Relaxed surfaces of UCr4C4 (I4/m)

Miller indices refer to the conventional cell with roughly a = 7.8 Å, c = 3.0 Å. A slab's termination, or an adsorbate's site, needn't be the most stable one. Unless it was free, the lattice is the bulk crystal's, which may come from another functional.

A (130) slab (12 C, 12 Cr and 3 U atoms), relaxed in RPBE:
27
Lattice="3.0301 0 0 1.515 12.6193 0 0 0 21.842" pbc="T T F"
Cr 3.03 0.561 7.851
C 3.03 2.447 7.923
C 1.515 5.559 8.22
U 3.03 7.506 8.444
Cr 3.03 4.314 8.468
C 1.515 9.511 8.458
C 1.515 0.092 8.887
Cr 3.03 10.648 8.872
Cr 1.515 2.137 9.12
Cr 1.515 5.407 10.292
C 1.515 7.396 10.287
Cr 1.515 9.352 10.593
C 3.03 10.61 10.791
U 0 0 10.921
C 1.515 2.009 11.051
Cr 3.03 3.268 11.249
Cr 3.03 7.212 11.55
C 3.03 5.224 11.555
Cr 3.03 10.482 12.722
Cr 1.515 1.971 12.97
C 3.03 12.528 12.955
C 3.03 3.109 13.384
U 1.515 5.113 13.398
Cr 1.515 8.306 13.374
C 3.03 7.06 13.622
C 1.515 10.172 13.919
Cr 1.515 12.058 13.991

A (130) slab with N added as an adsorbate (24 C, 24 Cr, 1 N and 6 U atoms), relaxed in RPBE with the first 28 atoms held:
55
Lattice="6.0602 0 0 1.515 12.6193 0 0 0 21.842" pbc="T T F"
Cr 3.03 0.561 6.601
Cr 6.06 0.561 6.601
C 3.03 2.447 6.673
C 6.06 2.447 6.673
C 1.515 5.559 6.97
C 4.545 5.559 6.97
Cr 3.03 4.314 7.218
Cr 6.06 4.314 7.218
U 3.03 7.506 7.194
U 6.06 7.506 7.194
C 1.515 9.511 7.208
C 4.545 9.511 7.208
C 1.515 0.092 7.637
C 4.545 0.092 7.637
Cr 3.03 10.648 7.622
Cr 6.06 10.648 7.622
Cr 1.515 2.137 7.87
Cr 4.545 2.137 7.87
Cr 1.515 5.407 9.042
Cr 4.545 5.407 9.042
C 1.515 7.396 9.037
C 4.545 7.396 9.037
Cr 1.515 9.352 9.343
Cr 4.545 9.352 9.343
C 3.03 10.61 9.541
C 6.06 10.61 9.541
U 0 0 9.671
U 3.03 0 9.671
C 1.516 2.027 9.792
C 4.544 1.982 9.821
Cr 3.051 3.265 10.005
Cr 6.039 3.262 10.005
C 3.03 5.229 10.308
C 6.061 5.219 10.307
Cr 3.032 7.223 10.303
Cr 6.059 7.2 10.288
Cr 3.033 10.456 11.428
Cr 6.059 10.622 11.526
C 3.03 12.508 11.569
Cr 4.544 1.945 11.743
Cr 1.516 1.985 11.701
C 6.062 12.564 11.939
C 3.035 3.109 12.12
C 6.055 3.106 12.119
U 1.515 5.123 12.146
U 4.547 5.116 12.15
Cr 1.515 8.311 12.126
Cr 4.545 8.31 12.128
C 3.03 7.079 12.377
C 6.061 7.074 12.362
C 1.516 10.194 12.627
C 4.545 10.194 12.629
Cr 1.765 12.075 12.903
Cr 4.294 12.078 12.905
N 3.033 12.314 14.143
